Relaxed point defects in Zr3TiO8 (I-42m)

Each is one defect in a periodic cell, named by the atoms that it adds and removes. Nearby atoms may have rearranged, and its site needn't be the most stable one. Unless it was free, the lattice is the bulk crystal's, which may come from another functional.

One interstitial Cu atom (CuO40Ti5Zr15, charge +3, atomic moments summing to 1.9 μB), loosely relaxed in r2SCAN:
61
Lattice="7.5622 2.5207 -5.2308 -2.5207 7.5622 -5.2308 7.5622 2.5207 5.2308" pbc="T T T"
O 3.919 8.981 -8.703
Zr 7.544 10.098 -7.869
Zr 5.23 7.614 -7.75
O 1.554 8.528 -7.073
O 6.52 8.697 -6.721
O 8.899 8.822 -6.319
O 6.099 6.262 -6.186
O 3.943 8.968 -6.135
Ti 10.08 10.084 -5.734
Zr 7.561 2.54 -5.182
Ti 5.078 4.997 -5.238
Zr 7.562 7.536 -5.18
Zr 2.519 7.559 -5.212
Ti 5.077 10.062 -5.191
O 11.113 9.09 -4.497
O 9.062 11.087 -4.491
O 3.927 6.145 -4.378
O 6.125 3.876 -4.156
O 8.997 6.201 -4.156
O -1.155 6.163 -4.131
O 6.194 8.953 -4.13
O 3.545 3.534 -3.617
O 8.598 3.603 -3.601
O 1.47 6.536 -3.604
O 6.525 6.477 -3.598
O 3.568 8.591 -3.607
O 8.687 8.666 -3.477
Cu 10.086 10.082 -3.21
Zr 2.413 4.993 -2.649
Zr 7.558 5.036 -2.572
Zr 5.047 7.54 -2.642
Zr 5.042 2.731 -2.543
Zr 10.068 7.345 -2.537
Zr 7.369 10.023 -2.52
O 11.047 9.108 -1.844
O 11.231 3.933 -1.696
O 3.888 6.141 -1.698
O 1.076 3.855 -1.524
O 6.123 4.042 -1.515
O 8.993 6.026 -1.516
O 6.083 8.934 -1.488
O 3.704 8.817 -1.093
O 1.461 1.289 -0.955
O 3.675 3.603 -0.988
O 6.404 6.45 -0.952
O 11.441 6.472 -0.985
O 8.717 3.614 -0.948
O 8.664 8.657 -0.905
Ti 2.476 2.557 -0.008
Zr 10.09 4.997 0.018
Zr 5.024 5.079 0.018
Ti 7.515 7.569 0.035
O 3.64 1.419 0.849
O 6.469 3.632 1.036
O 8.65 6.447 1.035
O 4.012 4.034 1.619
O 9.066 3.985 1.643
O 6.059 6.095 1.64
Zr 5.14 2.566 2.58
Zr 7.559 5.038 2.58
O 6.48 3.7 3.706

One interstitial Cu atom (CuO40Ti5Zr15, charge +2, atomic moments summing to 0.9 μB), loosely relaxed in r2SCAN:
61
Lattice="7.5622 2.5207 -5.2308 -2.5207 7.5622 -5.2308 7.5622 2.5207 5.2308" pbc="T T T"
O 4.064 9.108 -8.754
Zr 7.56 10.09 -7.883
Zr 5.209 7.619 -7.814
O 1.532 8.541 -7.04
O 6.519 8.682 -6.772
O 8.909 8.838 -6.307
O 6.101 6.244 -6.223
O 3.92 8.98 -6.165
Ti 10.093 10.069 -5.657
Ti 5.077 5.016 -5.263
Zr 7.569 2.528 -5.197
Zr 7.559 7.541 -5.196
Zr 2.521 7.556 -5.216
Ti 5.065 10.081 -5.229
O 3.921 6.136 -4.361
O 11.13 9.082 -4.43
O 9.053 11.074 -4.438
O 6.14 3.913 -4.198
O -1.095 6.158 -4.185
O 8.99 6.155 -4.196
O 6.141 8.948 -4.186
O 3.559 3.512 -3.616
O 8.631 3.607 -3.629
O 1.492 6.529 -3.606
O 6.499 6.465 -3.624
O 3.553 8.586 -3.608
O 8.547 8.526 -3.525
Cu 10.085 10.075 -3.115
Zr 2.447 4.987 -2.656
Zr 5.042 7.539 -2.655
Zr 5.089 2.685 -2.581
Zr 7.566 5.034 -2.618
Zr 10.037 7.382 -2.576
Zr 7.397 10.008 -2.582
O 11.073 9.09 -1.805
O 11.217 3.942 -1.691
O 3.894 6.142 -1.681
O 1.077 3.872 -1.561
O 6.128 4.039 -1.553
O 8.991 6.035 -1.548
O 6.078 8.953 -1.545
O 3.689 8.8 -1.077
O 1.463 1.306 -0.996
O 3.68 3.613 -0.994
O 8.72 3.615 -0.982
O 6.401 6.455 -0.98
O 11.444 6.461 -0.991
O 8.681 8.653 -0.934
Ti 2.487 2.534 -0.036
Zr 10.111 4.989 -0.002
Zr 5.021 5.076 0.002
Ti 7.542 7.543 0.004
O 3.65 1.415 0.858
O 6.45 3.631 1.005
O 8.681 6.438 1.007
O 4.009 4.041 1.618
O 9.048 3.968 1.604
O 6.087 6.099 1.608
Zr 5.117 2.561 2.576
Zr 7.568 5.032 2.568
O 6.487 3.678 3.667

One interstitial Cu atom (CuO96Ti12Zr36, charge +1), relaxed in r2SCAN:
145
Lattice="7.5622 7.5622 5.2308 7.5622 -7.5622 -5.2308 -5.0415 5.0415 -10.4616" pbc="T T T"
O 3.593 -1.464 -14.061
Zr 2.511 -0.013 -13.086
O 3.989 -3.991 -12.098
O 1.047 -1.045 -12.1
O -1.036 1.041 -12.101
O 3.967 1.054 -12.086
O 3.619 -1.413 -11.428
O 1.396 1.396 -11.416
O 6.418 1.418 -11.371
O 3.682 3.636 -11.408
Zr 0.007 -0.002 -10.456
Zr 4.91 -0.015 -10.454
Ti -2.493 2.54 -10.454
Ti 2.518 2.527 -10.467
Ti 7.552 2.645 -10.486
Cu 7.573 0 -10.436
Zr 5.045 5.048 -10.442
O 8.713 1.463 -9.561
O 3.657 -3.659 -9.49
O 6.422 -1.456 -9.542
O -1.381 1.405 -9.498
O 3.622 1.392 -9.48
O 1.409 3.625 -9.474
O -3.634 3.65 -9.495
O 3.661 6.427 -9.487
O 6.437 3.652 -9.438
O 6.122 -3.991 -8.842
O 3.966 -1.075 -8.819
O 1.047 1.036 -8.809
O 6.067 0.982 -8.752
O -1.046 3.992 -8.841
O 4.003 3.978 -8.806
O 9.033 4 -8.833
O 1.078 6.059 -8.827
O 6.113 6.092 -8.82
Zr 0.008 7.557 -7.969
Zr -0.001 2.513 -7.853
Zr 10.094 2.536 -7.854
Zr -2.511 5.037 -7.851
Zr 5.067 7.565 -7.859
Zr 5.039 -2.546 -7.849
Zr 2.509 -0.004 -7.823
Zr 5.053 2.5 -7.826
Zr 2.545 5.018 -7.825
Zr 7.566 5.035 -7.821
Zr 7.564 -0.007 -7.698
O 6.526 -6.509 -6.867
O -1.464 1.463 -6.865
O 3.575 1.463 -6.85
O -1.485 6.547 -6.923
O 3.608 6.498 -6.859
O 1.505 8.562 -6.931
O 6.5 -1.503 -6.839
O 8.627 1.498 -6.85
O 1.443 3.582 -6.829
O 6.506 3.562 -6.838
O 6.172 -3.934 -6.198
O 3.919 -1.132 -6.193
O 1.132 1.115 -6.189
O 11.21 1.123 -6.19
O -1.143 3.89 -6.229
O 3.911 3.911 -6.187
O 8.956 3.929 -6.198
O 6.181 6.153 -6.188
O 3.954 8.966 -6.201
O 8.938 -1.104 -6.14
O 6.187 1.098 -6.148
O 1.153 6.122 -6.131
Zr 7.564 -2.537 -5.202
Ti 0.01 -0.006 -5.221
Ti 5.032 -0.026 -5.206
Ti 10.101 0.01 -5.202
Zr 2.536 2.502 -5.214
Zr 7.571 2.528 -5.205
Ti 0.006 4.917 -5.233
Ti 5.062 5.023 -5.236
Ti 10.071 5.021 -5.205
Zr 2.661 7.569 -5.226
O 6.186 -6.159 -4.265
O 3.925 1.122 -4.256
O 6.178 3.919 -4.255
O 3.951 6.158 -4.25
O 8.954 6.16 -4.26
O 8.965 -3.919 -4.249
O 6.173 -1.124 -4.24
O 11.21 -1.111 -4.227
O 8.968 1.125 -4.245
O 1.145 3.899 -4.216
O 6.513 -3.574 -3.589
O 3.587 -1.472 -3.599
O 8.614 -1.479 -3.56
O 1.472 1.456 -3.589
O 6.526 1.482 -3.572
O 11.56 1.463 -3.588
O 3.58 3.576 -3.588
O 8.635 3.582 -3.598
O 6.522 6.517 -3.586
O 3.604 8.625 -3.592
O 1.506 6.573 -3.516
Zr 5.05 -2.523 -2.606
Zr 10.079 -2.512 -2.59
Zr 2.536 -0.004 -2.615
Zr 7.567 0.007 -2.605
Zr 12.625 -0.003 -2.617
Zr 0.017 2.52 -2.6
Zr 5.046 2.526 -2.606
Zr 10.087 2.513 -2.61
Zr 2.526 5.046 -2.6
Zr 7.566 5.042 -2.614
Zr 5.06 7.553 -2.598
O 1.078 -1.057 -1.631
O 6.126 -1.071 -1.613
O 11.21 -1.103 -1.575
O 4.014 1.037 -1.643
O 9.054 1.035 -1.625
O 1.062 3.996 -1.611
O 6.091 4.002 -1.641
O 11.143 3.979 -1.633
O 3.981 6.105 -1.61
O 9.034 6.08 -1.625
O 3.671 -1.405 -0.973
O 1.413 1.403 -0.966
O 6.46 1.388 -0.961
O 11.492 1.38 -0.964
O 3.651 3.648 -0.967
O 8.696 3.628 -0.973
O 6.442 6.443 -0.964
Zr 0.03 0.014 -0.002
Zr 5.062 -0.012 -0.009
Ti 2.524 2.538 -0.001
Ti 7.586 2.508 -0.002
Ti 12.612 2.509 -0.001
Zr 10.089 5.032 0.003
Zr 5.048 5.053 -0.005
Zr 5.034 10.061 0
O 3.681 1.416 0.934
O 6.422 3.62 0.932
O 11.486 3.635 0.965
O 8.694 6.427 0.97
O 6.439 8.673 0.968
O 3.983 4.012 1.628
O 9.032 3.976 1.626
O 6.102 6.078 1.632
Zr 7.578 5.04 2.613
O 6.212 6.186 4.236

One interstitial Mg atom (MgO40Ti5Zr15, charge +2), loosely relaxed in r2SCAN:
61
Lattice="7.5622 2.5207 -5.2308 -2.5207 7.5622 -5.2308 7.5622 2.5207 5.2308" pbc="T T T"
O 3.857 8.971 -8.958
Zr 4.994 7.647 -7.822
Zr 7.57 10.083 -7.832
O 3.523 6.524 -6.871
O 1.477 8.568 -6.906
O 6.558 8.576 -6.864
O 3.945 8.978 -6.296
O 6.155 6.131 -6.086
O 9.013 8.95 -6.085
Zr 2.444 7.504 -5.264
Ti 5.016 4.995 -5.198
Zr 7.58 7.545 -5.232
Ti 10.131 10.108 -5.2
O 6.274 3.936 -4.295
O 8.99 6.125 -4.333
O 3.929 6.195 -4.257
O 11.226 8.912 -4.256
O 6.159 8.97 -4.348
O 8.862 11.157 -4.305
O -1.259 6.199 -4.142
O 8.704 3.539 -3.759
O 3.722 3.612 -3.728
O 3.518 8.644 -3.741
O 1.419 6.409 -3.511
O 6.58 6.569 -3.416
O 8.563 8.535 -3.414
Zr 7.639 4.855 -2.736
Zr 10.295 7.527 -2.712
Zr 4.847 7.577 -2.714
Zr 7.51 10.254 -2.736
Zr 5.051 2.513 -2.613
Zr 2.585 4.938 -2.583
Mg 7.571 7.549 -2.05
O 9.028 6.126 -1.764
O 6.123 8.973 -1.773
O 6.12 4.006 -1.666
O 11.16 4.003 -1.668
O 1.051 3.978 -1.617
O 4.073 6.051 -1.641
O 1.414 1.364 -1.112
O 3.651 3.599 -1.062
O 8.694 3.64 -1.117
O 11.484 6.473 -1.084
O 3.665 8.622 -1.085
O 6.592 6.502 -0.723
O 8.567 8.585 -0.729
Ti 2.524 2.486 -0.06
Ti 7.571 2.541 -0.053
Zr 10.096 5.054 -0.095
Zr 5.051 10.037 -0.094
Zr 5.138 5.077 -0.03
Ti 7.576 7.549 0.501
O 3.62 1.347 0.92
O 6.474 3.67 0.933
O 8.843 6.375 1.099
O 4.063 3.938 1.497
O 8.955 3.995 1.467
O 6.169 6.172 1.722
Zr 5.052 2.507 2.553
Zr 7.579 5.015 2.641
O 6.505 3.529 3.57

One interstitial Mg atom (MgO40Ti5Zr15), loosely relaxed in r2SCAN:
61
Lattice="7.5622 2.5207 -5.2308 -2.5207 7.5622 -5.2308 7.5622 2.5207 5.2308" pbc="T T T"
O 3.852 8.997 -8.876
Zr 5.021 7.573 -7.939
Zr 7.59 10.109 -7.743
O 3.554 6.61 -6.902
O 6.442 8.633 -6.876
O 1.328 8.666 -6.728
O 6.132 6.169 -6.247
O 3.856 9.002 -6.208
O 8.937 8.962 -6.083
Ti 5.103 4.975 -5.229
Zr 7.368 7.549 -5.247
Zr 2.555 7.595 -5.205
Mg 10.084 7.563 -5.224
Ti 5.038 10.08 -5.226
Ti 10.072 10.301 -5.231
O 8.929 6.148 -4.408
O 11.244 8.983 -4.419
O 3.867 6.142 -4.335
O 6.271 3.911 -4.241
O -1.236 6.175 -4.246
O 6.175 8.963 -4.236
O 8.869 11.179 -4.128
O 3.657 3.563 -3.619
O 8.75 3.611 -3.645
O 1.381 6.522 -3.624
O 6.428 6.456 -3.637
O 8.658 8.505 -3.55
O 3.61 8.639 -3.599
O 11.514 6.625 -3.547
Zr 2.517 5.043 -2.867
Zr 7.576 5.029 -2.705
Zr 5.006 7.546 -2.583
Zr 7.583 10.024 -2.648
Zr 5.008 2.493 -2.513
Zr 10.08 7.557 -2.372
O 1.101 4.067 -1.703
O 3.943 6.013 -1.709
O 9.043 5.989 -1.667
O 6.164 3.963 -1.638
O 6.173 8.955 -1.609
O 11.27 3.937 -1.5
O 1.285 1.369 -1.024
O 8.747 3.593 -0.972
O 6.469 6.434 -1.02
O 3.747 8.717 -1.03
O 11.421 6.455 -0.933
O 8.736 8.665 -0.937
O 3.671 3.641 -0.847
Ti 2.526 2.306 0.001
Zr 10.047 5.002 0.03
Zr 5.238 5.057 -0.012
Ti 7.497 7.624 0.009
O 8.737 6.458 0.897
O 6.432 3.641 1.001
O 3.733 1.425 1.102
O 8.994 3.971 1.641
O 6.178 6.152 1.593
Zr 5.02 2.576 2.587
Zr 7.595 5.061 2.651
O 6.419 3.659 3.628
Zr 7.559 2.521 5.207

One interstitial Mg atom (MgO40Ti5Zr15, charge +1, atomic moments summing to 0.9 μB), loosely relaxed in r2SCAN:
61
Lattice="7.5622 2.5207 -5.2308 -2.5207 7.5622 -5.2308 7.5622 2.5207 5.2308" pbc="T T T"
O 3.83 8.961 -8.973
Zr 5.014 7.662 -7.843
Zr 7.572 10.08 -7.832
O 3.571 6.528 -6.889
O 1.49 8.594 -6.907
O 6.559 8.582 -6.869
O 3.955 8.973 -6.308
O 6.168 6.127 -6.078
O 8.991 8.96 -6.081
Zr 2.458 7.491 -5.285
Ti 5.016 4.979 -5.214
Zr 7.574 7.549 -5.223
Ti 10.13 10.119 -5.216
O 6.294 3.947 -4.298
O 8.996 6.145 -4.337
O 3.951 6.195 -4.272
O 11.201 8.91 -4.272
O 6.153 8.952 -4.342
O 8.849 11.148 -4.304
O -1.301 6.249 -4.151
O 3.752 3.621 -3.739
O 8.724 3.585 -3.736
O 3.549 8.651 -3.729
O 1.435 6.416 -3.518
O 6.603 6.58 -3.415
O 8.546 8.518 -3.415
Zr 7.611 4.87 -2.7
Zr 10.281 7.546 -2.696
Zr 4.866 7.556 -2.699
Zr 7.538 10.229 -2.703
Zr 5.053 2.51 -2.622
Zr 2.568 4.918 -2.605
Mg 7.573 7.549 -1.966
O 9.021 6.127 -1.754
O 6.129 8.971 -1.756
O 6.101 3.98 -1.669
O 11.17 3.994 -1.674
O 4.022 6.047 -1.661
O 1.036 3.985 -1.629
O 1.414 1.365 -1.094
O 3.637 3.6 -1.076
O 8.694 3.643 -1.094
O 11.472 6.462 -1.088
O 3.677 8.631 -1.089
O 6.512 6.43 -0.772
O 8.644 8.661 -0.774
Zr 10.09 5.042 -0.08
Zr 5.128 5.09 -0.051
Zr 5.056 10.054 -0.081
Ti 2.535 2.488 -0.045
Ti 7.566 2.53 -0.041
Ti 7.576 7.55 0.549
O 3.644 1.349 0.923
O 6.46 3.669 0.929
O 8.885 6.327 1.085
O 4.035 3.931 1.505
O 8.944 3.953 1.496
O 6.15 6.163 1.716
Zr 5.053 2.509 2.54
Zr 7.572 5.019 2.631
O 6.499 3.541 3.559

One interstitial Zn atom (O40Ti5ZnZr15, charge +2), loosely relaxed in r2SCAN:
61
Lattice="7.5622 2.5207 -5.2308 -2.5207 7.5622 -5.2308 7.5622 2.5207 5.2308" pbc="T T T"
O 3.98 9.044 -8.745
Zr 7.547 10.079 -7.886
Zr 5.215 7.603 -7.792
O 1.5 8.575 -7.034
O 6.523 8.669 -6.759
O 8.908 8.827 -6.334
O 6.138 6.248 -6.201
O 3.924 8.987 -6.172
Ti 10.141 10.017 -5.7
Ti 5.073 5.01 -5.285
Zr 7.537 2.522 -5.188
Zr 7.586 7.546 -5.185
Zr 2.518 7.559 -5.238
Ti 5.064 10.066 -5.207
O 9.023 11.06 -4.552
O 11.197 9.07 -4.481
O 3.933 6.127 -4.359
O 6.116 3.91 -4.188
O -1.129 6.153 -4.174
O 9.013 6.153 -4.179
O 6.179 8.943 -4.175
O 3.543 3.491 -3.601
O 8.594 3.579 -3.615
O 1.484 6.536 -3.627
O 6.537 6.482 -3.605
O 3.575 8.593 -3.641
O 8.635 8.586 -3.511
Zn 10.072 10.085 -3.172
Zr 2.441 4.99 -2.674
Zr 5.053 7.545 -2.667
Zr 5.075 2.709 -2.551
Zr 7.58 5.032 -2.606
Zr 7.384 10.008 -2.55
Zr 10.06 7.361 -2.541
O 11.168 3.978 -1.765
O 11.09 9.07 -1.786
O 3.874 6.175 -1.711
O 1.114 3.85 -1.537
O 6.133 4.059 -1.548
O 8.977 6.037 -1.524
O 6.05 8.966 -1.537
O 3.662 8.815 -1.106
O 1.424 1.303 -0.979
O 3.698 3.65 -0.988
O 8.71 3.598 -0.968
O 11.426 6.447 -0.977
O 6.392 6.475 -0.963
O 8.657 8.665 -0.934
Ti 2.491 2.55 -0.067
Zr 10.123 4.952 -0.002
Zr 5.043 5.084 0.021
Ti 7.542 7.545 0.026
O 3.647 1.433 0.829
O 6.46 3.631 1.016
O 8.676 6.445 1.031
O 9.049 3.962 1.626
O 4.027 4.055 1.636
O 6.107 6.098 1.636
Zr 5.116 2.55 2.563
Zr 7.577 5.024 2.597
O 6.456 3.693 3.685

One interstitial Zn atom (O40Ti5ZnZr15, charge +1, atomic moments summing to 0.9 μB), loosely relaxed in r2SCAN:
61
Lattice="7.5622 2.5207 -5.2308 -2.5207 7.5622 -5.2308 7.5622 2.5207 5.2308" pbc="T T T"
O 3.986 9.051 -8.746
Zr 7.551 10.078 -7.885
Zr 5.191 7.584 -7.819
O 1.524 8.553 -7.028
O 6.484 8.688 -6.787
O 8.864 8.77 -6.329
O 6.122 6.266 -6.206
O 3.909 8.985 -6.157
Ti 10.089 10.07 -5.767
Ti 5.083 5.007 -5.276
Zr 7.554 2.518 -5.202
Zr 7.57 7.549 -5.202
Zr 2.521 7.559 -5.244
Ti 5.057 10.081 -5.222
O 11.253 9.023 -4.465
O 8.925 11.131 -4.471
O 3.937 6.14 -4.379
O 6.127 3.904 -4.184
O -1.127 6.157 -4.193
O 9 6.163 -4.179
O 6.176 8.95 -4.195
O 3.543 3.538 -3.585
O 8.606 3.59 -3.604
O 1.486 6.539 -3.619
O 6.524 6.477 -3.603
O 3.563 8.576 -3.619
O 8.624 8.58 -3.517
Zn 10.084 10.076 -3.259
Zr 5.055 7.547 -2.659
Zr 5.06 2.693 -2.558
Zr 2.426 5.005 -2.646
Zr 7.568 5.034 -2.594
Zr 10.07 7.375 -2.556
Zr 7.415 10.041 -2.583
O 11.081 9.079 -1.792
O 11.212 3.938 -1.727
O 3.904 6.142 -1.718
O 6.106 8.949 -1.559
O 1.117 3.819 -1.529
O 6.142 4.03 -1.546
O 8.978 6.053 -1.537
O 3.728 8.869 -1.095
O 1.442 1.282 -0.976
O 3.694 3.623 -0.974
O 8.72 3.618 -0.969
O 11.432 6.447 -0.973
O 6.402 6.456 -0.968
O 8.684 8.656 -0.926
Ti 2.48 2.543 -0.048
Zr 10.128 4.972 0.024
Zr 5.006 5.091 0.026
Ti 7.551 7.543 0.01
O 3.635 1.413 0.842
O 6.455 3.615 1.034
O 8.678 6.455 1.038
O 4.025 4.015 1.647
O 9.014 3.978 1.627
O 6.122 6.091 1.626
Zr 5.141 2.543 2.585
Zr 7.567 5.031 2.599
O 6.448 3.731 3.699

One interstitial C atom (CO40Ti5Zr15, charge +2), loosely relaxed in r2SCAN:
61
Lattice="7.5622 2.5207 -5.2308 -2.5207 7.5622 -5.2308 7.5622 2.5207 5.2308" pbc="T T T"
O 4.02 9.045 -8.882
Zr 5.005 7.523 -7.881
Zr 7.864 9.903 -7.922
O 6.61 8.542 -6.978
O 1.354 8.616 -6.84
O 6.147 6.153 -6.315
O 3.786 8.801 -6.292
O 9.018 8.95 -6.323
Zr 2.474 7.453 -5.369
Ti 5.105 5.025 -5.257
Zr 7.561 7.563 -5.329
Ti 10.073 10.07 -5.25
Ti 4.754 9.893 -5.081
O 4.024 6.243 -4.391
O -0.981 6.345 -4.357
O 6.4 4.063 -4.306
O 6.174 9.019 -4.328
O 11.281 9.004 -4.347
O 8.875 6.043 -4.21
O 9.01 11.205 -4.241
O 3.786 3.629 -3.699
O 1.633 6.37 -3.725
O 6.449 6.665 -3.723
O 8.663 8.609 -3.745
O 3.553 8.748 -3.745
O 8.479 3.404 -2.764
Zr 7.385 5.31 -2.668
Zr 10.008 7.479 -2.663
Zr 4.932 7.617 -2.697
Zr 7.549 10.011 -2.678
Zr 5.054 2.421 -2.574
Zr 2.606 4.897 -2.616
O 11.077 8.961 -1.752
O 6.068 4.032 -1.673
O 4.027 6.069 -1.728
O 6 9.086 -1.741
O 1.102 3.943 -1.601
O 11.096 3.953 -1.604
O 9.026 6.022 -1.617
C 8.117 3.055 -1.548
O 6.456 6.498 -1.073
O 8.621 8.612 -1.081
O 3.599 8.653 -1.059
O 3.663 3.625 -1.041
O 11.513 6.425 -1.028
O 1.306 1.382 -0.703
O 8.652 3.685 -0.557
Zr 4.979 10.018 -0.083
Ti 2.535 2.524 0
Zr 5.046 5.072 -0.049
Zr 10.193 5.105 0.049
Ti 7.574 7.523 0.038
O 3.502 1.278 1.01
O 6.393 3.74 1.002
O 8.778 6.438 0.971
O 3.894 3.939 1.523
O 6.206 6.234 1.499
O 9.165 4.113 1.847
Zr 4.952 2.574 2.619
Zr 7.533 5.047 2.605
O 6.466 3.566 3.573

One interstitial C atom (CO40Ti5Zr15, charge +4), loosely relaxed in r2SCAN:
61
Lattice="7.5622 2.5207 -5.2308 -2.5207 7.5622 -5.2308 7.5622 2.5207 5.2308" pbc="T T T"
Zr 7.494 10.248 -7.963
Zr 5.172 7.624 -7.708
O 6.694 8.693 -6.809
O 8.783 11.257 -6.669
O 4.001 8.985 -6.326
O 6.026 6.239 -6.215
O 9.3 8.467 -5.97
Ti 10.107 10.293 -5.268
Ti 5.107 4.933 -5.194
Zr 2.579 7.566 -5.216
Zr 7.409 7.555 -5.209
C 10.085 7.562 -5.227
O 9.32 6.642 -4.483
O 10.846 8.486 -4.485
O 3.883 6.08 -4.362
O -1.137 6.366 -4.158
O 6.13 8.934 -4.244
O 8.924 11.142 -4.165
O 6.176 3.72 -4.149
O 8.754 3.981 -3.83
O 11.41 11.142 -3.827
O 6.543 6.366 -3.681
O 3.622 8.656 -3.683
O 3.566 3.467 -3.494
O 1.475 6.62 -3.5
O 11.695 6.57 -3.419
O 8.472 8.561 -3.427
Zr 5.106 2.354 -2.737
Zr 2.519 5.042 -2.742
Zr 5.072 7.569 -2.682
Zr 7.544 10.097 -2.589
Zr 7.432 4.972 -2.473
Zr 10.079 7.56 -2.477
O 9.109 5.94 -1.753
O 4.088 6.141 -1.751
O 0.961 3.936 -1.743
O 11.053 9.18 -1.749
O 5.912 3.9 -1.566
O 6.164 8.923 -1.547
O 3.816 1.345 -1.438
O 1.334 1.33 -1.067
O 8.599 3.611 -1.09
O 3.705 8.745 -1.069
O 6.577 6.362 -0.984
O 11.457 6.394 -0.859
O 8.703 8.729 -0.866
O 3.308 4.139 -0.737
Ti 2.491 2.315 -0.043
Ti 7.555 2.519 0.026
Zr 10.023 5.034 0.013
Zr 5.192 5.055 0.025
Ti 7.494 7.664 0.039
O 8.725 6.526 0.866
O 6.472 3.673 0.997
O 3.672 1.466 1.064
O 6.07 6.238 1.545
O 8.977 3.961 1.554
Zr 5.051 2.509 2.649
Zr 7.527 5.037 2.564
O 6.43 3.683 3.69
Zr 7.558 2.52 5.164

One interstitial C atom (CO40Ti5Zr15), loosely relaxed in r2SCAN:
61
Lattice="7.5622 2.5207 -5.2308 -2.5207 7.5622 -5.2308 7.5622 2.5207 5.2308" pbc="T T T"
O 3.974 8.907 -8.882
Zr 7.526 10.118 -7.866
Zr 5.097 7.477 -7.816
O 6.628 8.53 -6.868
O 1.52 8.589 -6.878
O 3.526 6.542 -6.838
O 6.076 6.072 -6.217
O 3.97 8.97 -6.235
O 8.769 9.7 -6.034
C 9.226 8.629 -5.465
Zr 7.417 7.349 -5.183
Zr 2.503 7.552 -5.207
Ti 5.055 10.045 -5.205
Ti 4.996 4.987 -5.112
Ti 10.344 10.245 -4.979
O 6.159 3.805 -4.297
O -1.077 6.179 -4.272
O 6.134 8.862 -4.267
O 8.891 6.063 -4.201
O 3.9 6.203 -4.231
O 9.029 11.371 -4.209
O 11.478 8.945 -4.103
O 3.685 3.672 -3.651
O 8.535 3.528 -3.582
O 6.412 6.382 -3.572
O 3.561 8.643 -3.633
O 8.645 8.631 -3.576
O 1.52 6.527 -3.424
Zr 5.08 2.496 -2.628
Zr 2.554 4.953 -2.607
Zr 7.591 5.027 -2.566
Zr 10.134 7.549 -2.579
Zr 4.986 7.556 -2.603
Zr 7.585 10.079 -2.568
O 10.975 4.245 -1.81
O 6.076 4.01 -1.658
O 6.1 9.021 -1.668
O 1.055 3.912 -1.614
O 3.953 6.092 -1.592
O 8.974 6.17 -1.573
O 1.447 1.36 -0.97
O 3.651 3.611 -1.01
O 8.671 3.631 -0.965
O 6.416 6.45 -0.959
O 11.476 6.513 -0.99
O 3.687 8.706 -1.038
O 8.649 8.705 -0.884
Ti 2.519 2.543 0.003
Zr 5.058 5.042 0.003
Zr 10.114 5.04 -0.018
Ti 7.569 7.494 0.043
Zr 5.09 10.069 -0.029
O 3.587 1.341 0.908
O 6.433 3.633 0.956
O 8.799 6.446 0.992
O 3.941 3.947 1.575
O 9.056 3.932 1.602
O 6.282 6.123 1.606
Zr 5.056 2.537 2.589
Zr 7.61 4.979 2.598
O 6.55 3.545 3.568

One interstitial C atom (CO40Ti5Zr15, charge +1, atomic moments summing to 0.7 μB), loosely relaxed in r2SCAN:
61
Lattice="7.5622 2.5207 -5.2308 -2.5207 7.5622 -5.2308 7.5622 2.5207 5.2308" pbc="T T T"
O 4.026 9.045 -8.892
Zr 4.994 7.524 -7.888
Zr 7.807 9.896 -7.901
O 6.655 8.397 -7.034
O 1.359 8.625 -6.838
O 6.139 6.085 -6.315
O 3.798 8.821 -6.317
O 8.988 8.938 -6.3
Zr 2.47 7.481 -5.356
Zr 7.549 7.536 -5.319
Ti 10.062 10.064 -5.254
Ti 5.086 5.007 -5.232
Ti 4.801 9.912 -5.126
O 4.023 6.27 -4.402
O -0.988 6.351 -4.372
O 6.23 9.012 -4.353
O 11.278 9.007 -4.353
O 6.4 4.027 -4.328
O 8.88 6.04 -4.195
O 9.028 11.213 -4.23
O 3.573 8.758 -3.761
O 3.776 3.657 -3.687
O 1.636 6.404 -3.699
O 6.443 6.626 -3.719
O 8.683 8.601 -3.735
O 8.513 3.447 -2.75
Zr 4.929 7.605 -2.716
Zr 7.551 10.005 -2.684
Zr 5.054 2.432 -2.586
Zr 2.568 4.894 -2.603
Zr 7.391 5.265 -2.646
Zr 10.013 7.474 -2.647
O 6 9.074 -1.76
O 5.949 4.093 -1.741
O 3.987 6.094 -1.732
O 11.063 8.974 -1.748
O 1.098 3.903 -1.582
O 11.114 3.943 -1.604
O 9.01 6.059 -1.6
C 8.189 3.087 -1.487
O 6.442 6.499 -1.073
O 3.597 8.641 -1.066
O 8.615 8.634 -1.068
O 3.627 3.637 -1.026
O 11.523 6.422 -1.037
O 1.309 1.353 -0.672
O 8.736 3.762 -0.484
Zr 5.041 5.067 -0.065
Zr 4.977 10.008 -0.099
Ti 2.522 2.519 0.003
Ti 7.566 7.523 0.031
Zr 10.179 5.102 0.056
O 6.42 3.779 0.944
O 3.517 1.299 1.021
O 8.77 6.469 0.997
O 3.907 3.951 1.532
O 6.195 6.243 1.487
O 9.185 4.137 1.905
Zr 4.943 2.543 2.601
Zr 7.506 5.038 2.584
O 6.488 3.52 3.525
